Relaxed point defects in InPMgTe (Pmn21)

Each is one defect in a periodic cell, named by the atoms that it adds and removes. Nearby atoms may have rearranged, and its site needn't be the most stable one. Unless it was free, the lattice is the bulk crystal's, which may come from another functional.

In in place of one Te atom (In13Mg12P12Te11, charge -2, atomic moments summing to 0.4 μB), relaxed in r2SCAN+rVV10:
48
Lattice="0 7.7166 -7.0362 0 7.7166 7.0362 12.8023 0 0" pbc="T T T"
P 4.268 8.395 -4.367
P 8.514 8.384 -4.377
P 12.788 8.452 -4.433
Mg 4.211 10.805 -3.655
Mg 8.565 10.795 -3.675
Mg 12.778 10.832 -3.553
In 6.389 7.337 -3.391
In 2.091 7.417 -3.368
In 10.688 7.386 -3.388
Te 0.006 3.01 -1.254
Te 8.486 3.048 -0.917
Te 4.339 3.053 -0.902
P 2.163 6.946 -0.874
P 10.635 6.942 -0.888
Te 4.18 10.818 -0.874
Te 8.636 10.806 -0.897
P 6.397 7.107 -0.848
In 0.04 10.687 -0.847
Mg 2.072 4.522 -0.282
Mg 10.745 4.521 -0.283
Mg 6.415 12.298 -0.2
Mg 10.849 12.444 -0.157
Mg 6.414 4.697 -0.135
Mg 1.981 12.457 -0.074
In 12.799 8.117 0.004
In 4.283 0.375 0.129
In 8.519 0.365 0.121
In 12.8 0.506 0.054
In 4.212 8.094 0.108
In 8.587 8.086 0.094
Mg 0.023 10.739 2.167
Te 2.115 4.623 2.507
Te 10.657 4.631 2.503
Te 6.389 4.64 2.649
P 12.8 8.247 2.599
P 8.537 8.371 2.641
Te 6.406 12.355 2.593
Te 10.643 12.426 2.626
P 4.247 8.366 2.657
Te 2.179 12.434 2.692
Mg 8.564 10.788 3.338
Mg 4.261 10.781 3.356
In 2.105 7.288 3.635
In 10.682 7.308 3.62
In 6.396 7.353 3.629
P 6.399 7.017 6.172
P 2.15 7.107 6.18
P 10.652 7.111 6.161

In in place of one Mg atom (In13Mg11P12Te12, charge -1), relaxed in r2SCAN+rVV10:
48
Lattice="0 7.7166 -7.0362 0 7.7166 7.0362 12.8023 0 0" pbc="T T T"
P 0.181 8.261 -4.483
P 8.558 8.398 -4.457
P 4.312 8.391 -4.41
Mg 8.597 10.833 -3.772
Mg 4.017 10.804 -3.747
In 6.447 7.353 -3.452
In 10.746 7.451 -3.5
In 2.249 7.234 -3.431
In 11.772 10.445 -3.413
Te 0.048 3.03 -1.009
Te 8.552 3.061 -0.976
P 10.75 7.139 -0.978
Te 4.359 10.74 -0.974
Te 8.631 10.83 -0.98
Te 4.295 3.114 -0.874
P 2.194 7.015 -0.872
P 6.481 7.055 -0.905
Te 0.16 10.843 -0.718
Mg 10.728 4.687 -0.447
Mg 6.468 12.358 -0.246
Mg 2.099 4.623 -0.054
Mg 6.472 4.662 -0.132
Mg 2.331 12.4 -0.149
Mg 10.75 12.381 -0.138
In 0.08 0.334 0.033
In 4.327 0.403 0.084
In 8.588 0.369 0.054
In 0.069 8.104 0.094
In 4.331 8.07 0.08
In 8.616 8.116 0.063
Te 10.325 5.035 2.244
Te 6.321 12.386 2.534
Te 6.267 4.586 2.633
P 4.268 8.287 2.619
P 0.047 8.371 2.626
P 8.486 8.493 2.59
Te 2.216 12.29 2.607
Te 10.65 12.393 2.629
Te 1.703 4.477 2.696
Mg 0.018 10.789 3.234
Mg 8.459 10.876 3.292
Mg 4.29 10.679 3.386
In 2.135 7.166 3.55
In 6.433 7.298 3.566
In 10.648 7.471 3.566
P 2.231 7.051 6.1
P 6.446 7.062 6.116
P 10.716 7.054 6.093
